Relaxed structures: Fr3HCl2

In Fr3HCl2, every Cl atom was replaced by F, Br or I. Each began in the structure of Fr3HCl2, and the atoms and the lattice relaxed within its symmetry.

Fr3HCl2 (P-3m1), relaxed in PBEsol:
{"group": "P-3m1", "cell": {"a": 4.824, "c": 11.936}, "sites": [["Cl", "2d", "1/3", "2/3", 0.8231], ["Fr", "1a", 0, 0, 0], ["Fr", "2d", "1/3", "2/3", 0.3537], ["H", "1b", 0, 0, 0.5]]}

Fr3HCl2 (P-3m1), relaxed in r2SCAN+SOC:
{"group": "P-3m1", "cell": {"a": 4.902, "c": 12.136}, "sites": [["Cl", "2d", "1/3", "2/3", 0.823], ["Fr", "1a", 0, 0, 0], ["Fr", "2d", "1/3", "2/3", 0.3538], ["H", "1b", 0, 0, 0.5]]}

Fr3HCl2 (P-3m1), relaxed in HSEsol:
{"group": "P-3m1", "cell": {"a": 4.83, "c": 11.961}, "sites": [["Cl", "2d", "1/3", "2/3", 0.8232], ["Fr", "1a", 0, 0, 0], ["Fr", "2d", "1/3", "2/3", 0.3535], ["H", "1b", 0, 0, 0.5]]}

Fr3HF2 (P-3m1), relaxed in PBEsol:
{"group": "P-3m1", "cell": {"a": 4.36, "c": 10.735}, "sites": [["F", "2d", "1/3", "2/3", 0.8378], ["Fr", "1a", 0, 0, 0], ["Fr", "2d", "1/3", "2/3", 0.3237], ["H", "1b", 0, 0, 0.5]]}

Fr3HF2 (P-3m1), relaxed in r2SCAN+SOC:
{"group": "P-3m1", "cell": {"a": 4.412, "c": 10.884}, "sites": [["F", "2d", "1/3", "2/3", 0.839], ["Fr", "1a", 0, 0, 0], ["Fr", "2d", "1/3", "2/3", 0.3214], ["H", "1b", 0, 0, 0.5]]}

Fr3HF2 (P-3m1), relaxed in HSEsol:
{"group": "P-3m1", "cell": {"a": 4.354, "c": 10.742}, "sites": [["F", "2d", "1/3", "2/3", 0.8384], ["Fr", "1a", 0, 0, 0], ["Fr", "2d", "1/3", "2/3", 0.3228], ["H", "1b", 0, 0, 0.5]]}

Fr3HBr2 (P-3m1), relaxed in PBEsol:
{"group": "P-3m1", "cell": {"a": 4.955, "c": 12.342}, "sites": [["Br", "2d", "1/3", "2/3", 0.8187], ["Fr", "1a", 0, 0, 0], ["Fr", "2d", "1/3", "2/3", 0.3621], ["H", "1b", 0, 0, 0.5]]}

Fr3HBr2 (P-3m1), relaxed in r2SCAN+SOC:
{"group": "P-3m1", "cell": {"a": 5.039, "c": 12.552}, "sites": [["Br", "2d", "1/3", "2/3", 0.8185], ["Fr", "1a", 0, 0, 0], ["Fr", "2d", "1/3", "2/3", 0.3625], ["H", "1b", 0, 0, 0.5]]}

Fr3HBr2 (P-3m1), relaxed in HSEsol:
{"group": "P-3m1", "cell": {"a": 4.963, "c": 12.368}, "sites": [["Br", "2d", "1/3", "2/3", 0.819], ["Fr", "1a", 0, 0, 0], ["Fr", "2d", "1/3", "2/3", 0.3618], ["H", "1b", 0, 0, 0.5]]}

Fr3HI2 (P-3m1), relaxed in PBEsol:
{"group": "P-3m1", "cell": {"a": 5.136, "c": 13.009}, "sites": [["Fr", "1a", 0, 0, 0], ["Fr", "2d", "1/3", "2/3", 0.3734], ["H", "1b", 0, 0, 0.5], ["I", "2d", "1/3", "2/3", 0.8129]]}

Fr3HI2 (P-3m1), relaxed in r2SCAN:
{"group": "P-3m1", "cell": {"a": 5.253, "c": 13.242}, "sites": [["Fr", "1a", 0, 0, 0], ["Fr", "2d", "1/3", "2/3", 0.3738], ["H", "1b", 0, 0, 0.5], ["I", "2d", "1/3", "2/3", 0.8127]]}

Fr3HI2 (P-3m1), relaxed in r2SCAN+SOC:
{"group": "P-3m1", "cell": {"a": 5.244, "c": 13.2}, "sites": [["Fr", "1a", 0, 0, 0], ["Fr", "2d", "1/3", "2/3", 0.3743], ["H", "1b", 0, 0, 0.5], ["I", "2d", "1/3", "2/3", 0.8125]]}

Fr3HI2 (P-3m1), relaxed in HSEsol:
{"group": "P-3m1", "cell": {"a": 5.151, "c": 13.032}, "sites": [["Fr", "1a", 0, 0, 0], ["Fr", "2d", "1/3", "2/3", 0.3731], ["H", "1b", 0, 0, 0.5], ["I", "2d", "1/3", "2/3", 0.8131]]}

Fr3HBr2 (P-3m1), held on the lattice of Fr3HCl2, relaxed in HSE06:
{"group": "P-3m1", "cell": {"a": 4.943, "c": 12.163}, "sites": [["Br", "2d", "1/3", "2/3", 0.8168], ["Fr", "1a", 0, 0, 0], ["Fr", "2d", "1/3", "2/3", 0.366], ["H", "1b", 0, 0, 0.5]]}

Fr3HBr2 (P-3m1), held on the lattice of Fr3HCl2, relaxed in PBEsol:
{"group": "P-3m1", "cell": {"a": 4.823, "c": 11.931}, "sites": [["Br", "2d", "1/3", "2/3", 0.8151], ["Fr", "1a", 0, 0, 0], ["Fr", "2d", "1/3", "2/3", 0.3693], ["H", "1b", 0, 0, 0.5]]}

Fr3HBr2 (P-3m1), held on the lattice of Fr3HCl2, relaxed in r2SCAN:
{"group": "P-3m1", "cell": {"a": 4.915, "c": 12.114}, "sites": [["Br", "2d", "1/3", "2/3", 0.8151], ["Fr", "1a", 0, 0, 0], ["Fr", "2d", "1/3", "2/3", 0.3692], ["H", "1b", 0, 0, 0.5]]}

Fr3HBr2 (P-3m1), held on the lattice of Fr3HCl2, relaxed in r2SCAN+SOC:
{"group": "P-3m1", "cell": {"a": 4.904, "c": 12.124}, "sites": [["Br", "2d", "1/3", "2/3", 0.8151], ["Fr", "1a", 0, 0, 0], ["Fr", "2d", "1/3", "2/3", 0.3693], ["H", "1b", 0, 0, 0.5]]}

Fr3HBr2 (P-3m1), held on the lattice of Fr3HCl2, relaxed in HSEsol:
{"group": "P-3m1", "cell": {"a": 4.828, "c": 11.962}, "sites": [["Br", "2d", "1/3", "2/3", 0.8153], ["Fr", "1a", 0, 0, 0], ["Fr", "2d", "1/3", "2/3", 0.3689], ["H", "1b", 0, 0, 0.5]]}
